Relaxed structures from a DFT study of these cases:
- N on O's site with added H near the interface of amorphous Al2O3 on amorphous InGaZn4O7
- N on O's site near the interface of amorphous Al2O3 on amorphous InGaZn4O7

They can include metastable forms and reference structures, such as a clean host or a free molecule. Learned potentials proposed many of the starting structures, and made any amorphous part.

A periodic cell (Al52Ga11In11NO154Zn44, charge +2, net moment 1 μB), relaxed in HSE06:
273
Lattice="11 0 0 0 11 0 0 0 25.5228" pbc="T T T"
Al 3.645 1.35 0.004
Zn 3.601 4.41 0.033
Zn 0.583 1.367 0.123
O 5.606 3.989 0.143
Al 10.663 4.617 0.329
Zn 2.27 6.944 0.307
O 8.537 7.647 0.297
Zn 10.533 7.916 0.416
Zn 5.086 8.644 0.362
Ga 6.684 0.492 0.502
In 7.369 5.726 0.488
O 7.015 9.712 0.594
O 3.201 8.824 0.754
Zn 8.641 2.374 1.35
O 3.001 5.615 1.425
O 6.024 7.171 1.403
O 4.017 1.897 1.657
O 10.459 1.64 1.776
O 7.801 4.12 2.012
O 6.923 1.428 2.083
O 10.793 4.562 2.144
O 0.845 7.605 2.1
In 7.724 8.448 2.16
In 5.755 3.222 2.256
Zn 4.458 6.535 2.378
Zn 1.375 5.731 2.586
Zn 2.362 8.9 2.578
Zn 10.737 10.945 2.656
O 9.561 9.443 2.854
Ga 3.112 0.999 3.002
O 1.722 10.732 2.96
Zn 0.36 2.796 3.154
O 4.896 4.878 3.29
O 8.485 6.897 3.374
In 9.017 4.83 3.613
Zn 10.51 7.798 3.551
O 3.83 7.961 3.578
O 7.001 9.703 3.643
O 4.439 0.065 3.84
Zn 6.367 0.692 3.839
O 2.221 2.467 3.777
O 5.595 2.559 4.378
O 2.046 5.462 4.442
Zn 5.305 9.014 4.405
Ga 8.734 10.122 4.53
In 3.514 3.856 4.62
O 10.357 0.25 4.679
O 10.253 3.385 4.7
Zn 5.804 5.717 4.803
O 1.044 8.488 4.796
Zn 2.68 7.324 5.042
Zn 1.144 10.449 4.971
O 10.191 6.313 5.07
O 7.607 4.963 5.197
O 7.767 0.516 5.378
Ga 8.19 6.993 5.412
O 6.338 7.417 5.445
Zn 4.338 0.549 5.724
In 0.47 4.827 5.745
O 9.059 8.714 5.681
Zn 9.485 1.621 5.876
O 4.726 4.611 6.106
O 2.468 0.213 6.176
In 6.559 3.289 6.184
O 5.131 9.794 6.195
In 10.884 7.977 6.482
O 1.814 3.549 6.688
O 3.327 7.724 6.811
Zn 6.691 10.824 6.88
Zn 1.555 1.622 7.014
O 5.456 1.528 7.074
Zn 5.368 8.101 7.134
O 8.293 2.543 7.244
O 0.701 6.212 7.429
Zn 2.863 9.598 7.387
O 10.747 1.323 7.541
N 8.654 6.945 7.465
O 0.884 9.279 7.665
Zn 4.659 5.088 7.974
O 8.844 5.739 7.996
O 6.314 4.087 8.328
Zn 2.419 6.882 8.267
Zn 9.821 2.683 8.538
Ga 1.923 3.82 8.528
O 5.506 6.785 8.545
O 6.79 9.711 8.452
Zn 4.223 1.198 8.579
Zn 0.122 10.724 8.629
Zn 6.947 2.314 8.77
O 2.517 2.118 8.918
O 3.857 10.317 8.925
Zn 10.57 5.809 8.99
In 8.348 8.541 9.029
O 3.069 5.089 9.123
Zn 7.095 5.627 9.1
O 0.216 3.96 9.323
O 9.516 10.136 9.669
O 5.669 1.417 9.948
O 2.485 7.668 9.979
O 8.592 2.178 10.072
Zn 5.723 10.278 10.088
O 7.546 7.087 10.34
O 1.192 10.945 10.264
O 10.504 7.055 10.398
Zn 5.421 7.354 10.378
In 2.868 9.624 10.687
Ga 8.609 0.399 10.762
In 2.129 1.67 11.008
Zn 3.462 5.094 11.245
Ga 1.162 7.261 11.158
O 4.8 8.909 11.284
Ga 5.332 2.426 11.433
O 6.555 3.859 11.392
Zn 0.341 4.371 11.409
Zn 10.792 9.971 11.405
O 7.192 10.503 11.37
O 3.661 3.172 11.498
Ga 8.308 3.419 11.459
O 9.464 4.804 11.663
Zn 8.93 7.022 11.734
O 3.481 0.321 11.84
O 4.943 6.163 11.92
O 9.855 0.511 12.073
O 1.676 5.697 12.059
O 1.21 8.835 12.073
O 0.723 2.66 12.167
O 9.389 8.723 12.624
Zn 6.408 5.3 12.822
O 8.407 2.474 13.044
Zn 4.731 7.867 13.004
Zn 7.72 9.656 13.023
O 5.582 1.609 13.169
Ga 10.216 1.949 13.185
Al 4.085 0.496 13.457
O 8.014 6.25 13.54
Zn 9.665 5.281 13.736
Zn 10.992 8.594 13.701
O 2.987 7.503 13.864
Al 1.977 6.042 14.041
Zn 4.29 3.225 14.149
O 6.379 8.35 14.085
Ga 7.015 2.334 14.239
Zn 1.583 2.662 14.179
O 2.716 4.404 14.229
O 0.17 6.655 14.159
O 3.177 1.621 14.343
O 0.224 1.202 14.442
O 10.477 3.701 14.353
O 6.179 4.05 14.355
O 4.218 9.941 14.355
O 7.192 10.693 14.62
O 1.224 9.592 14.872
Al 7.589 7.314 14.951
Al 2.839 8.872 14.961
Al 5.794 9.764 15.267
Al 0.358 10.966 15.601
O 7.764 1.87 15.849
O 9.1 7.79 15.803
O 1.729 5.982 15.925
Al 8.105 0.162 16.037
O 4.304 5.686 15.998
Al 0.099 6.725 16.007
O 9.689 10.397 15.971
Al 10.725 3.762 16.09
Al 2.903 4.462 16.144
Al 5.867 4.777 16.079
O 1.458 3.245 16.247
O 4.598 3.236 16.185
O 6.786 6.379 16.177
O 10.059 5.397 16.535
O 5.322 0.148 16.57
O 3.171 8.364 16.601
O 6.424 8.903 16.687
O 7.362 4.16 17.004
Al 9.719 8.941 16.987
O 0.871 0.535 17.095
Al 4.833 1.772 17.143
O 0.316 8.165 17.075
O 9.823 2.884 17.25
Al 3.527 6.495 17.425
Al 1.601 1.994 17.534
Al 7.937 2.542 17.572
Al 8.557 5.329 17.55
Al 6.427 7.444 17.773
Al 1.903 8.624 17.845
O 7.722 10.996 17.771
O 3.267 1.52 17.943
O 3.025 4.743 17.911
Al 6.074 10.234 17.991
O 6.155 2.329 18.241
O 5.046 6.515 18.413
O 7.795 6.591 18.53
O 2.426 7.182 18.638
O 9.473 9.423 18.676
O 2.208 10.019 18.839
O 1.082 2.944 18.92
O 5.94 8.794 19.048
O 8.788 1.893 19.107
Al 10.196 3.062 19.11
O 9.174 4.57 19.105
O 5.074 0.112 19.332
Al 8.934 0.131 19.262
Al 3.314 0.326 19.251
Al 2.491 4.185 19.464
Al 5.722 3.107 19.743
O 3.92 3.121 20.083
O 6.453 4.697 20.069
O 1.137 5.278 20.083
Al 8.182 5.626 20.146
Al 5.194 5.939 20.078
O 0.721 8.4 20.149
Al 9.996 8.514 20.078
O 10.669 0.231 20.272
Al 2.022 6.949 20.338
Al 1.181 10.131 20.425
O 9.293 7.019 20.462
O 3.572 5.594 20.632
Al 5.019 8.659 20.555
O 7.748 10.793 20.577
O 2.438 0.42 20.794
Al 6.097 0.346 20.866
O 10.536 3.002 20.953
O 3.296 8.349 20.97
O 5.856 2.062 21.156
O 5.854 7.181 21.172
Al 0.584 4.327 21.424
Al 10.749 1.4 21.682
O 9.521 9.181 21.672
O 5.297 9.982 21.665
Al 4.182 2.629 21.829
O 8.401 5.53 22.01
O 2.208 3.738 22.05
O 1.831 6.637 22.134
Al 9.026 7.283 22.194
Al 8.391 10.46 22.252
O 0.948 10.072 22.369
O 9.246 1.089 22.543
Al 3.286 5.351 22.493
Al 2.344 0.316 22.59
Al 2.965 8.08 22.734
O 3.94 1.153 22.795
O 4.689 4.073 22.783
O 6.837 0.317 22.997
O 1.062 1.617 22.967
O 10.812 4.793 22.963
Al 5.959 7.246 23.041
O 7.645 7.901 23.047
O 4.203 6.848 23.145
Al 8.985 4.556 23.309
O 10.428 7.481 23.284
O 7.567 3.364 23.361
Al 10.611 9.301 23.371
Al 5.075 10.563 23.386
Al 7.904 1.647 23.532
O 3.264 9.844 23.485
Al 0.819 6.356 23.64
Al 1.659 3.293 23.782
Al 6.04 4.19 23.899
O 8.953 9.906 23.931
O 2.296 5.11 24.083
O 6.497 5.859 24.089
O 5.769 8.862 24.095
O 1.923 7.878 24.201
Al 7.708 8.837 24.597
O 3.04 2.763 24.77
Al 2.122 9.573 24.99
O 5.078 0.407 25.087
O 0.418 3.212 25.118
O 9.056 4.741 25.092
O 0.298 9.546 25.087
O 8.031 1.482 25.256
O 0.349 6.162 25.417
O 2.196 0.327 25.487

A periodic cell (Al52Ga11In11NO154Zn44, charge +1), relaxed in HSE06:
273
Lattice="11 0 0 0 11 0 0 0 25.5228" pbc="T T T"
Al 3.624 1.352 0.026
Zn 3.575 4.397 0.037
Zn 0.565 1.354 0.126
O 5.521 3.898 0.158
O 8.564 7.77 0.156
Al 10.688 4.601 0.333
Zn 2.249 6.964 0.333
Zn 5.091 8.643 0.346
Zn 10.518 7.924 0.43
Ga 6.648 0.507 0.482
O 7.002 9.739 0.548
In 7.571 5.848 0.652
O 3.203 8.84 0.748
Zn 8.633 2.307 1.373
O 2.996 5.62 1.42
O 5.998 7.226 1.408
O 3.978 1.865 1.685
O 10.457 1.581 1.781
O 7.79 3.979 2.037
O 6.879 1.38 2.081
O 10.865 4.486 2.126
O 0.874 7.609 2.108
In 7.745 8.476 2.088
In 5.744 3.21 2.239
Zn 4.46 6.538 2.364
O 8.584 6.596 2.545
Zn 1.369 5.715 2.573
Zn 2.387 8.89 2.57
Zn 10.742 10.899 2.677
O 9.562 9.385 2.846
Ga 3.088 0.972 3.038
O 1.713 10.685 3.012
Zn 0.349 2.775 3.147
O 4.863 4.87 3.285
In 8.979 4.822 3.583
Zn 10.504 7.752 3.557
O 3.808 7.94 3.612
O 6.984 9.674 3.592
Zn 6.336 0.696 3.845
O 2.2 2.439 3.809
O 4.426 0.048 3.873
O 5.597 2.574 4.376
O 2.002 5.451 4.442
Zn 5.308 9.001 4.385
Ga 8.684 10.088 4.502
In 3.48 3.852 4.631
O 10.321 0.197 4.686
O 10.214 3.352 4.696
Zn 5.772 5.707 4.774
O 10.025 6.264 4.916
O 0.94 8.403 4.897
Zn 1.081 10.356 5.024
Zn 2.609 7.318 5.055
O 7.594 5.026 5.226
O 7.742 0.502 5.35
O 6.332 7.384 5.444
O 8.984 8.633 5.558
In 0.402 4.83 5.705
Zn 4.303 0.476 5.763
Zn 9.46 1.61 5.849
Ga 8.13 6.91 5.75
O 4.699 4.62 6.108
O 2.427 0.165 6.188
In 6.519 3.286 6.19
O 5.193 9.766 6.192
In 10.742 7.931 6.605
O 1.781 3.534 6.652
O 3.293 7.736 6.817
Zn 6.7 10.848 6.888
Zn 1.528 1.615 6.976
O 5.42 1.521 7.06
Zn 5.286 8.066 7.095
O 8.265 2.534 7.226
O 0.733 6.139 7.385
Zn 2.768 9.579 7.443
O 10.722 1.325 7.532
N 8.855 7.073 7.538
O 0.819 9.28 7.683
Zn 4.668 5.09 7.99
O 8.897 5.745 8.129
O 6.3 4.081 8.324
Zn 2.405 6.851 8.262
Zn 9.805 2.705 8.516
Ga 1.916 3.816 8.488
O 5.534 6.799 8.526
O 6.858 9.897 8.538
Zn 4.21 1.186 8.574
Zn 0.09 10.743 8.643
Zn 6.938 2.311 8.774
O 2.515 2.118 8.9
O 3.841 10.306 8.915
Zn 7.165 5.654 9.015
Zn 10.602 5.79 8.99
In 8.3 8.553 9.008
O 3.067 5.077 9.117
O 0.239 3.926 9.337
O 9.519 10.113 9.712
O 5.646 1.428 9.951
O 2.494 7.667 9.967
O 8.587 2.177 10.063
Zn 5.734 10.315 10.138
O 1.198 10.95 10.261
O 10.555 6.998 10.449
O 7.526 7.127 10.367
Zn 5.458 7.352 10.378
In 2.876 9.629 10.685
Ga 8.611 0.395 10.764
In 2.128 1.681 10.99
Zn 3.476 5.091 11.239
Ga 1.201 7.256 11.178
O 4.808 8.913 11.279
Ga 5.33 2.428 11.442
O 6.558 3.849 11.411
Zn 0.349 4.384 11.395
Zn 10.799 9.964 11.4
O 7.179 10.578 11.444
O 3.661 3.173 11.507
Ga 8.311 3.411 11.455
O 9.469 4.788 11.678
Zn 8.948 7.037 11.711
O 3.484 0.332 11.843
O 4.95 6.167 11.92
O 9.879 0.526 12.06
O 1.708 5.692 12.081
O 1.234 8.843 12.077
O 0.742 2.675 12.175
O 9.404 8.73 12.634
Zn 6.424 5.308 12.815
O 8.419 2.475 13.049
Zn 4.743 7.873 12.998
Zn 7.741 9.662 13.038
O 5.577 1.624 13.189
Ga 10.231 1.956 13.177
Al 4.082 0.502 13.463
O 8.024 6.258 13.541
Zn 9.676 5.288 13.72
Zn 0.011 8.6 13.701
O 3.003 7.507 13.871
Al 1.997 6.04 14.043
O 6.384 8.356 14.092
Ga 7.027 2.346 14.242
Zn 1.592 2.676 14.173
Zn 4.303 3.22 14.155
O 2.738 4.405 14.244
O 0.189 6.663 14.165
O 0.228 1.217 14.447
O 3.176 1.619 14.361
O 10.493 3.719 14.358
O 6.193 4.061 14.361
O 4.226 9.947 14.36
O 7.203 10.694 14.636
O 1.239 9.603 14.875
Al 7.597 7.317 14.95
Al 2.852 8.876 14.966
Al 5.801 9.77 15.275
Al 0.373 10.979 15.602
O 9.101 7.803 15.804
O 7.777 1.879 15.853
O 1.746 5.982 15.932
Al 8.12 0.172 16.041
O 4.318 5.691 16.011
Al 0.12 6.727 16.009
O 9.704 10.408 15.972
Al 10.741 3.777 16.092
Al 5.882 4.786 16.08
O 4.61 3.241 16.19
Al 2.921 4.46 16.155
O 6.799 6.388 16.185
O 1.471 3.254 16.252
O 10.072 5.411 16.546
O 5.329 0.155 16.576
O 3.179 8.366 16.605
O 6.413 8.907 16.7
O 7.377 4.173 17.003
Al 9.732 8.948 16.981
O 0.882 0.547 17.098
Al 4.844 1.778 17.15
O 0.328 8.169 17.072
O 9.837 2.898 17.248
Al 3.538 6.494 17.436
Al 1.613 2.005 17.54
Al 7.953 2.558 17.571
Al 8.564 5.347 17.554
Al 6.431 7.453 17.785
O 7.733 10.993 17.769
O 3.278 1.531 17.948
O 3.039 4.741 17.925
Al 1.913 8.625 17.851
Al 6.081 10.241 18.001
O 6.171 2.341 18.238
O 5.055 6.52 18.426
O 7.803 6.605 18.54
O 2.437 7.183 18.643
O 9.486 9.424 18.67
O 2.221 10.024 18.833
O 1.094 2.953 18.924
O 8.801 1.899 19.097
Al 10.207 3.075 19.109
O 9.173 4.575 19.105
O 5.947 8.802 19.063
O 5.087 0.135 19.33
Al 8.946 0.137 19.255
Al 3.325 0.33 19.252
Al 2.505 4.193 19.488
Al 5.738 3.112 19.742
O 3.942 3.126 20.102
O 6.463 4.702 20.065
O 1.139 5.293 20.079
Al 5.198 5.936 20.09
O 0.734 8.408 20.135
Al 10.007 8.504 20.066
Al 8.185 5.63 20.156
O 10.671 0.25 20.26
Al 2.033 6.955 20.345
Al 1.179 10.143 20.419
O 9.324 7.003 20.462
O 3.575 5.587 20.638
Al 5.033 8.649 20.573
O 7.75 10.804 20.557
O 2.438 0.423 20.782
Al 6.105 0.356 20.877
O 10.542 3.026 20.943
O 3.308 8.338 20.977
O 5.892 2.079 21.159
O 5.855 7.168 21.188
Al 0.576 4.359 21.429
O 9.524 9.191 21.641
Al 10.747 1.424 21.668
O 5.287 9.994 21.654
Al 4.238 2.646 21.85
O 2.198 3.76 22.046
O 8.378 5.554 22.024
O 1.837 6.639 22.14
Al 9.026 7.302 22.187
Al 8.408 10.487 22.221
O 0.944 10.081 22.353
O 9.232 1.131 22.511
Al 3.288 5.344 22.51
Al 2.345 0.325 22.575
Al 2.978 8.073 22.744
O 3.948 1.157 22.767
O 4.714 4.091 22.818
O 1.063 1.621 22.941
O 6.833 0.33 22.973
O 10.79 4.821 22.96
O 7.632 7.945 22.997
Al 5.976 7.227 23.078
O 4.213 6.835 23.16
Al 8.959 4.594 23.342
O 10.435 7.498 23.266
O 7.559 3.391 23.394
Al 10.616 9.312 23.364
Al 5.063 10.57 23.376
Al 7.894 1.669 23.525
O 3.254 9.852 23.475
Al 0.815 6.363 23.647
Al 1.65 3.283 23.77
O 8.967 9.954 23.883
Al 6.047 4.229 23.994
O 2.281 5.102 24.087
O 5.754 8.877 24.07
O 6.539 5.89 24.208
O 1.93 7.878 24.205
Al 7.702 8.898 24.539
O 3.01 2.744 24.766
Al 2.118 9.578 24.987
O 5.05 0.419 25.067
O 0.394 3.189 25.086
O 9.078 4.756 25.121
O 0.299 9.55 25.075
O 8.018 1.474 25.246
O 0.347 6.168 25.423
O 2.182 0.323 25.495

A periodic cell (Al52Ga11In11NO154Zn44, charge +1), relaxed in HSE06:
273
Lattice="11 0 0 0 11 0 0 0 25.5228" pbc="T T T"
Al 3.61 1.337 0.034
Zn 3.568 4.361 0.029
Zn 0.547 1.319 0.187
O 5.503 3.864 0.151
O 8.574 7.781 0.197
Al 10.693 4.58 0.326
Zn 2.313 6.92 0.288
Zn 10.537 7.887 0.428
Zn 5.097 8.64 0.382
Ga 6.643 0.5 0.467
O 7.008 9.734 0.608
In 7.589 5.841 0.653
O 3.196 8.807 0.755
Zn 8.623 2.301 1.384
O 3.023 5.596 1.425
O 6.023 7.208 1.433
O 3.95 1.876 1.685
O 10.424 1.53 1.831
O 7.754 3.97 2.027
O 6.846 1.398 2.063
O 10.863 4.467 2.115
O 0.836 7.594 2.113
In 5.687 3.201 2.242
In 7.745 8.441 2.158
Zn 4.492 6.496 2.387
Zn 1.375 5.699 2.539
O 8.668 6.569 2.53
Zn 2.342 8.88 2.573
Zn 10.734 10.885 2.828
Ga 3.06 0.96 3.045
O 1.695 10.669 3.047
Zn 0.353 2.776 3.146
O 9.516 9.342 3.093
O 4.926 4.865 3.348
In 8.956 4.792 3.582
Zn 10.498 7.666 3.569
O 3.794 7.907 3.589
Zn 6.339 0.609 3.741
O 6.958 9.557 3.708
O 4.443 10.962 3.731
O 2.187 2.455 3.778
Zn 5.138 9.108 4.342
O 1.983 5.463 4.421
O 5.328 2.45 4.461
Ga 8.64 10.14 4.623
O 10.244 3.392 4.694
In 3.471 3.845 4.664
O 10.34 0.199 4.79
Zn 5.835 5.705 4.877
O 0.943 8.403 4.863
O 9.917 6.294 5.017
Zn 2.636 7.289 5.053
O 7.67 0.652 5.214
O 7.585 4.766 5.2
Zn 1.125 10.396 5.209
Zn 4.481 0.727 5.607
In 0.398 4.877 5.712
O 6.602 7.192 5.745
Zn 9.488 1.648 5.872
O 2.623 0.391 6.051
O 4.702 4.597 6.136
In 6.514 3.187 6.2
Ga 8.293 6.478 6.169
O 5.093 9.796 6.164
O 8.555 9.468 6.367
O 1.808 3.629 6.657
In 0.039 8.067 6.711
O 3.37 7.754 6.769
Zn 1.603 1.685 6.928
Zn 6.759 10.719 6.85
N 8.96 8.226 6.973
O 5.542 1.47 7.137
Zn 5.487 8.106 7.152
O 8.283 2.456 7.251
Zn 3.123 9.713 7.26
O 0.777 6.221 7.38
O 1.061 9.68 7.382
O 10.811 1.464 7.523
O 8.805 5.627 7.772
Zn 4.684 5.025 8.018
Zn 2.583 6.85 8.233
O 6.316 4.039 8.328
Zn 9.792 2.788 8.492
Ga 1.885 3.868 8.502
O 6.652 9.641 8.492
Zn 4.232 1.249 8.58
O 5.489 6.745 8.557
Zn 0.168 10.863 8.604
Zn 6.958 2.279 8.781
Zn 10.389 5.847 8.81
O 2.534 2.186 8.918
Zn 7.208 5.675 8.867
O 3.863 10.384 8.941
In 8.361 8.647 9.004
O 3.07 5.094 9.146
O 0.193 4.038 9.296
O 9.555 10.24 9.644
O 2.403 7.753 9.867
O 5.669 1.428 9.983
O 8.615 2.222 10.087
Zn 5.705 10.301 10.109
O 7.597 7.129 10.244
O 10.495 7.054 10.284
O 1.198 10.99 10.268
Zn 5.524 7.353 10.375
In 2.868 9.646 10.656
Ga 8.629 0.448 10.772
In 2.15 1.708 10.998
Ga 1.136 7.267 11.064
Zn 3.473 5.109 11.243
Zn 0.33 4.409 11.326
O 4.788 8.894 11.264
O 6.551 3.872 11.432
Zn 10.803 10.008 11.377
O 7.221 10.513 11.356
Ga 5.343 2.443 11.453
O 3.674 3.191 11.547
Ga 8.306 3.467 11.452
O 9.461 4.855 11.664
Zn 8.949 7.027 11.657
O 3.474 0.33 11.849
O 4.953 6.18 11.917
O 1.671 5.733 12.02
O 1.196 8.825 12.02
O 9.848 0.51 12.117
O 0.715 2.703 12.137
O 9.393 8.709 12.588
Zn 6.409 5.323 12.829
O 8.421 2.518 13.044
Zn 4.721 7.881 12.982
Zn 7.741 9.66 13.009
O 5.59 1.614 13.19
Ga 10.228 1.983 13.172
Al 4.08 0.512 13.462
O 8.008 6.265 13.542
Zn 9.667 5.309 13.713
Zn 0.009 8.602 13.653
O 2.984 7.52 13.859
Al 1.969 6.063 14.015
Zn 4.292 3.243 14.137
O 6.368 8.355 14.084
Ga 7.026 2.363 14.234
Zn 1.587 2.701 14.155
O 2.722 4.432 14.216
O 0.171 6.676 14.152
O 3.172 1.644 14.344
O 10.494 3.739 14.347
O 0.234 1.24 14.437
O 6.18 4.067 14.363
O 4.215 9.958 14.36
O 7.207 10.677 14.621
O 1.225 9.609 14.844
Al 7.583 7.322 14.947
Al 2.839 8.885 14.957
Al 5.795 9.767 15.261
Al 0.369 10.988 15.579
O 7.769 1.876 15.843
O 9.085 7.815 15.802
O 1.725 5.989 15.913
Al 8.111 0.169 16.029
O 4.309 5.703 16.007
Al 0.103 6.739 15.995
O 9.703 10.42 15.968
Al 10.737 3.791 16.082
Al 2.903 4.483 16.137
Al 5.869 4.788 16.08
O 1.468 3.265 16.24
O 4.6 3.251 16.184
O 6.795 6.388 16.188
O 10.06 5.421 16.538
O 5.329 0.161 16.567
O 3.166 8.372 16.597
O 6.387 8.902 16.695
O 7.368 4.171 16.999
Al 9.726 8.958 16.975
O 0.894 0.546 17.073
Al 4.84 1.783 17.137
O 0.32 8.177 17.062
O 9.834 2.904 17.236
Al 3.538 6.5 17.438
Al 1.614 2.008 17.519
Al 8.555 5.347 17.548
Al 7.95 2.558 17.561
Al 6.428 7.451 17.784
Al 1.903 8.625 17.842
O 7.726 10.981 17.76
O 3.276 1.531 17.941
O 3.028 4.75 17.913
Al 6.071 10.236 17.992
O 6.166 2.335 18.234
O 5.051 6.52 18.431
O 7.796 6.601 18.542
O 2.431 7.188 18.64
O 9.48 9.419 18.671
O 2.204 10.021 18.829
O 1.091 2.949 18.909
O 8.802 1.891 19.082
Al 10.205 3.072 19.096
O 9.169 4.571 19.099
O 5.952 8.799 19.066
Al 8.935 0.129 19.25
Al 3.313 0.327 19.243
O 5.074 0.122 19.328
Al 2.501 4.187 19.471
Al 5.733 3.106 19.738
O 3.935 3.124 20.095
O 6.461 4.696 20.066
O 1.141 5.284 20.078
Al 5.2 5.933 20.095
O 0.725 8.398 20.141
Al 9.998 8.5 20.07
Al 8.182 5.623 20.153
O 10.663 0.236 20.261
Al 2.031 6.948 20.343
Al 1.172 10.133 20.418
O 9.313 7 20.467
O 3.575 5.587 20.64
Al 5.036 8.642 20.575
O 7.744 10.805 20.561
O 2.432 0.412 20.779
Al 6.093 0.349 20.869
O 10.542 3.017 20.933
O 3.308 8.333 20.978
O 5.882 2.07 21.154
O 5.858 7.163 21.199
Al 0.581 4.341 21.424
O 9.511 9.18 21.65
Al 10.74 1.415 21.661
O 5.295 9.982 21.663
Al 4.224 2.64 21.846
O 2.202 3.745 22.049
O 8.378 5.543 22.026
O 1.837 6.627 22.14
Al 9.018 7.294 22.194
Al 8.399 10.483 22.229
O 0.943 10.064 22.355
O 9.228 1.125 22.512
Al 3.289 5.336 22.51
Al 2.341 0.313 22.57
Al 2.974 8.069 22.742
O 3.945 1.144 22.76
O 4.713 4.085 22.815
O 1.058 1.608 22.927
O 6.83 0.326 22.99
O 10.797 4.795 22.962
O 7.635 7.924 23.033
Al 5.975 7.222 23.097
O 4.211 6.833 23.169
Al 8.962 4.579 23.338
O 10.431 7.482 23.272
O 7.558 3.382 23.401
Al 10.61 9.301 23.37
Al 5.06 10.564 23.381
Al 7.896 1.662 23.532
O 3.252 9.844 23.482
Al 0.814 6.35 23.644
Al 1.634 3.253 23.767
O 8.96 9.948 23.893
Al 6.042 4.215 23.999
O 2.285 5.088 24.089
O 5.762 8.876 24.102
O 6.529 5.877 24.228
O 1.926 7.867 24.201
Al 7.706 8.892 24.571
O 3 2.716 24.751
Al 2.114 9.562 24.996
O 5.039 0.406 25.074
O 0.387 3.15 25.099
O 9.086 4.751 25.115
O 0.294 9.531 25.08
O 8.024 1.463 25.253
O 0.368 6.142 25.422
O 2.172 0.303 25.52
